Relaxed crystal structures

Na2BaS2 (P-3m1), relaxed in r2SCAN:
{"group": "P-3m1", "cell": {"a": 4.572, "c": 7.468}, "sites": [["Ba", "1a", 0, 0, 0], ["Na", "2d", "1/3", "2/3", 0.6242], ["S", "2d", "1/3", "2/3", 0.2449]]}

BaSnS3 (Imma), relaxed in r2SCAN:
{"group": "Imma", "cell": {"a": 7.034, "b": 9.959, "c": 7.272}, "sites": [["Sn", "4a", 0, 0, 0], ["Ba", "4e", 0, 0.25, 0.5073], ["S", "4e", 0, 0.25, 0.0783], ["S", "8g", 0.25, -0.048, 0.25]]}

BaCdS2 (P3m1), relaxed in r2SCAN:
{"group": "P3m1", "cell": {"a": 4.378, "c": 7.188}, "sites": [["Ba", "1a", 0, 0, 0], ["S", "1b", "1/3", "2/3", 0.2189], ["Cd", "1b", "1/3", "2/3", 0.5564], ["S", "1c", "2/3", "1/3", 0.6996]]}

Ba4CdS5 (I4/m), relaxed in r2SCAN:
{"group": "I4/m", "cell": {"a": 9.823, "c": 6.335}, "sites": [["Cd", "2a", 0, 0, 0], ["Ba", "8h", 0.2041, 0.4034, 0], ["S", "2b", 0, 0, 0.5], ["S", "8h", 0.2769, 0.091, 0]]}
